Relaxed structures: Fm-3m NaBr(110) on F-43m ScNiSb(110)

1 cell of NaBr(110) on 1 of ScNiSb(110), with [1-10] along [1-10]; the film is strained by +3.0% and +3.0% in the plane and −2.0% along its normal. The learned potential PET-MAD placed the film on the substrate, for up to three pairs of terminations. DFT then relaxed up to 6 Å on each side of the interface, with the rest of the substrate held and the rest of the film rigid, and the same atoms of each slab alone.

The interface (9 Br, 9 Na, 11 Ni, 11 Sb and 11 Sc atoms), relaxed in r2SCAN+rVV10:
51
Lattice="4.2891 0 0 0 6.0657 0 0 0 53.76" pbc="T T F"
Sb 0 3.015 6.827
Sc 0.001 6.031 7.03
Ni 2.144 4.454 7.13
Sb 2.144 0.01 9.11
Ni 0 1.508 9.124
Sc 2.147 3.027 9.08
Sc 0.002 0.001 11.245
Sb 4.288 3.034 11.243
Ni 2.144 4.547 11.245
Sb 2.145 0 13.371
Ni 0 1.516 13.371
Sc 2.145 3.033 13.371
Sc 0 0 15.515
Sb 0 3.033 15.515
Ni 2.145 4.549 15.515
Sb 2.145 0 17.66
Ni 0 1.516 17.66
Sc 2.145 3.033 17.66
Sc 0 0 19.805
Sb 0 3.033 19.805
Ni 2.145 4.549 19.805
Sb 2.145 0 21.949
Ni 0 1.516 21.949
Sc 2.145 3.033 21.949
Sb 0 3.025 24.09
Ni 2.144 4.551 24.088
Sc 0 6.055 24.084
Sb 2.144 0.015 26.219
Ni 4.289 1.474 26.227
Sc 2.144 3.043 26.239
Ni 2.144 4.525 28.222
Sc 4.288 6.049 28.346
Sb 4.288 2.992 28.399
Br 2.144 5.832 30.506
Na 2.143 2.723 30.662
Br 4.287 2.773 32.718
Na 4.286 5.794 32.655
Na 2.141 2.767 34.726
Br 2.141 5.802 34.685
Br 4.285 2.766 36.763
Na 4.285 5.798 36.763
Na 2.141 2.766 38.804
Br 2.141 5.798 38.804
Br 4.285 2.766 40.845
Na 4.285 5.798 40.845
Na 2.138 2.765 42.857
Br 2.14 5.797 42.9
Br 4.285 2.764 44.91
Na 0.003 5.799 45.029
Na 2.138 2.767 46.773
Br 2.147 5.796 46.986

The strained slab of Fm-3m NaBr(110) alone (9 Br and 9 Na atoms), relaxed in r2SCAN+rVV10:
18
Lattice="4.2891 0 0 0 6.0657 0 0 0 30.24" pbc="T T F"
Br 2.142 5.777 6.939
Na 2.135 2.746 7.149
Na 4.285 5.778 8.895
Br 4.281 2.745 9.014
Br 2.139 5.779 11.026
Na 2.138 2.746 11.064
Br 4.283 2.748 13.078
Na 4.283 5.78 13.078
Na 2.138 2.748 15.119
Br 2.138 5.78 15.119
Br 4.283 2.748 17.161
Na 4.283 5.78 17.161
Na 2.136 2.747 19.172
Br 2.138 5.779 19.215
Br 4.283 2.746 21.225
Na 0.001 5.781 21.345
Na 2.136 2.749 23.088
Br 2.144 5.778 23.301
